Relaxed surfaces of HfB2C2Ta2 (P-6m2)

Miller indices refer to the conventional cell with roughly a = 3.1 Å, c = 25.9 Å. A slab's termination, or an adsorbate's site, needn't be the most stable one. Unless it was free, the lattice is the bulk crystal's, which may come from another functional.

A (0001) slab with B2 beyond the crystal's formula (8 B, 6 C, 3 Hf and 6 Ta atoms), relaxed in r2SCAN:
23
Lattice="3.1439 0 0 -1.5719 2.7227 0 0 0 40.9722" pbc="T T F"
B 1.572 0.908 7.559
B 0 1.815 7.579
Ta 0 0 9.218
C 1.572 0.908 10.488
Ta 0 1.815 11.71
C 0 0 13.05
Ta 1.572 0.908 14.383
C 0 1.815 15.597
Hf 0 0 16.98
B 1.572 0.908 18.739
B 0 1.815 18.77
Hf 0 0 20.486
B 1.572 0.908 22.233
B 0 1.815 22.202
Hf 0 0 23.993
C 0 1.815 25.375
Ta 1.572 0.908 26.59
C 0 0 27.922
Ta 0 1.815 29.262
C 1.572 0.908 30.484
Ta 0 0 31.754
B 1.572 0.908 33.413
B 0 1.815 33.393

A (0001) slab with B2Ta2 beyond the crystal's formula (8 B, 6 C, 3 Hf and 8 Ta atoms), relaxed in r2SCAN:
25
Lattice="3.1439 0 0 -1.5719 2.7227 0 0 0 44.249" pbc="T T F"
Ta 0 0 7.658
B 1.572 0.908 9.129
B 0 1.815 9.129
Ta 0 0 10.778
C 1.572 0.908 12.107
Ta 0 1.815 13.392
C 0 0 14.673
Ta 1.572 0.908 15.996
C 0 1.815 17.234
Hf 0 0 18.624
B 1.572 0.908 20.372
B 0 1.815 20.406
Hf 0 0 22.124
B 0 1.815 23.843
B 1.572 0.908 23.877
Hf 0 0 25.625
C 0 1.815 27.015
Ta 1.572 0.908 28.253
C 0 0 29.576
Ta 0 1.815 30.857
C 1.572 0.908 32.142
Ta 0 0 33.471
B 1.572 0.908 35.12
B 0 1.815 35.12
Ta 0 0 36.591

A (0001) slab (12 B, 12 C, 6 Hf and 12 Ta atoms), relaxed in r2SCAN:
42
Lattice="3.1439 0 0 0 5.4454 0 0 0 40.9722" pbc="T T F"
B 0 3.759 7.674
B 1.572 4.369 7.696
Ta 1.572 2.715 9.244
Ta 0 5.438 9.253
C 1.572 0.918 10.457
C 0 3.635 10.481
Ta 0 1.794 11.723
Ta 1.572 4.544 11.726
C 0 0.008 13.049
C 1.572 2.725 13.05
Ta 1.572 0.917 14.389
Ta 0 3.642 14.382
C 0 1.82 15.597
C 1.572 4.543 15.601
Hf 0 0.001 16.982
Hf 1.572 2.724 16.98
B 1.572 0.91 18.741
B 0 3.633 18.74
B 0 1.817 18.769
B 1.572 4.54 18.77
Hf 0 0.002 20.487
Hf 1.572 2.724 20.485
B 1.572 0.91 22.232
B 0 1.817 22.202
B 0 3.633 22.231
B 1.572 4.539 22.203
Hf 0 0.002 23.993
Hf 1.572 2.724 23.991
C 0 1.82 25.372
C 1.572 4.543 25.375
Ta 1.572 0.92 26.59
Ta 0 3.64 26.583
C 0 0.003 27.922
C 1.572 2.731 27.923
Ta 0 1.821 29.247
Ta 1.572 4.516 29.25
C 1.572 0.913 30.492
C 0 3.64 30.515
Ta 1.572 2.716 31.719
Ta 0 5.438 31.729
B 1.572 1.037 33.299
B 0 1.646 33.276

A (0001) slab with Hf beyond the crystal's formula (10 B, 10 C, 6 Hf and 10 Ta atoms), relaxed in r2SCAN:
36
Lattice="3.1439 0 0 -1.5719 2.7227 0 0 0 58.424" pbc="T T F"
Ta 0 1.815 7.592
C 0 0 8.733
Ta 1.572 0.908 10.066
C 0 1.815 11.333
Hf 0 0 12.71
B 1.572 0.908 14.457
B 0 1.815 14.505
Hf 0 0 16.221
B 0 1.815 17.94
B 1.572 0.908 17.971
Hf 0 0 19.722
C 0 1.815 21.111
Ta 1.572 0.908 22.352
C 0 0 23.675
Ta 0 1.815 24.941
C 1.572 0.908 26.254
Ta 0 0 27.572
B 1.572 0.908 29.212
B 0 1.815 29.212
Ta 0 0 30.853
C 1.572 0.908 32.17
Ta 0 1.815 33.483
C 0 0 34.749
Ta 1.572 0.908 36.072
C 0 1.815 37.313
Hf 0 0 38.702
B 1.572 0.908 40.453
B 0 1.815 40.484
Hf 0 0 42.203
B 0 1.815 43.919
B 1.572 0.908 43.967
Hf 0 0 45.714
C 0 1.815 47.091
Ta 1.572 0.908 48.358
C 0 0 49.691
Ta 0 1.815 50.832

A (0001) slab with B4Hf3 beyond the crystal's formula (10 B, 6 C, 6 Hf and 6 Ta atoms), relaxed in r2SCAN:
28
Lattice="3.1439 0 0 -1.5719 2.7227 0 0 0 47.965" pbc="T T F"
Hf 0 0 7.578
B 0 1.815 9.249
B 1.572 0.908 9.258
Hf 0 0 11.002
B 0 1.815 12.715
B 1.572 0.908 12.756
Hf 0 0 14.506
C 0 1.815 15.888
Ta 1.572 0.908 17.129
C 0 0 18.45
Ta 0 1.815 19.72
C 1.572 0.908 21.027
Ta 0 0 22.343
B 1.572 0.908 23.983
B 0 1.815 23.983
Ta 0 0 25.622
C 1.572 0.908 26.938
Ta 0 1.815 28.246
C 0 0 29.515
Ta 1.572 0.908 30.836
C 0 1.815 32.077
Hf 0 0 33.459
B 1.572 0.908 35.209
B 0 1.815 35.25
Hf 0 0 36.963
B 1.572 0.908 38.707
B 0 1.815 38.716
Hf 0 0 40.387

A (0001) slab with B2C2Hf3 beyond the crystal's formula (20 B, 20 C, 12 Hf and 18 Ta atoms), relaxed in r2SCAN:
70
Lattice="3.1439 0 0 0 5.4454 0 0 0 58.424" pbc="T T F"
Ta 1.572 4.384 7.761
C 0 5.377 8.727
C 1.572 2.761 8.83
Ta 1.572 0.914 10.013
Ta 0 3.593 10.192
C 0 1.806 11.324
C 1.572 4.546 11.352
Hf 0 0.018 12.702
Hf 1.572 2.725 12.717
B 1.572 0.913 14.468
B 0 1.824 14.505
B 0 3.637 14.47
B 1.572 4.549 14.501
Hf 0 0.009 16.219
Hf 1.572 2.731 16.224
B 0 1.824 17.939
B 1.572 4.547 17.94
B 1.572 0.916 17.975
B 0 3.639 17.975
Hf 0 0.009 19.721
Hf 1.572 2.731 19.722
C 0 1.823 21.113
C 1.572 4.545 21.114
Ta 1.572 0.914 22.354
Ta 0 3.637 22.353
C 0 0.007 23.676
C 1.572 2.73 23.676
Ta 0 1.823 24.949
Ta 1.572 4.546 24.946
C 1.572 0.914 26.254
C 0 3.636 26.255
Ta 0 0.005 27.571
Ta 1.572 2.729 27.572
B 1.572 0.912 29.212
B 0 1.82 29.212
B 0 3.635 29.212
B 1.572 4.543 29.212
Ta 0 0.005 30.853
Ta 1.572 2.729 30.852
C 1.572 0.914 32.17
C 0 3.636 32.169
Ta 0 1.823 33.475
Ta 1.572 4.546 33.478
C 0 0.007 34.748
C 1.572 2.73 34.748
Ta 1.572 0.914 36.07
Ta 0 3.637 36.071
C 0 1.823 37.311
C 1.572 4.545 37.31
Hf 0 0.009 38.703
Hf 1.572 2.731 38.702
B 1.572 0.916 40.449
B 0 3.639 40.449
B 0 1.824 40.485
B 1.572 4.547 40.484
Hf 0 0.009 42.205
Hf 1.572 2.731 42.2
B 0 1.824 43.919
B 1.572 4.549 43.923
B 1.572 0.913 43.956
B 0 3.637 43.954
Hf 0 0.018 45.722
Hf 1.572 2.725 45.707
C 0 1.806 47.1
C 1.572 4.546 47.072
Ta 0 3.593 48.232
Ta 1.572 0.914 48.411
C 1.572 2.761 49.594
C 0 5.377 49.697
Ta 1.572 4.384 50.663
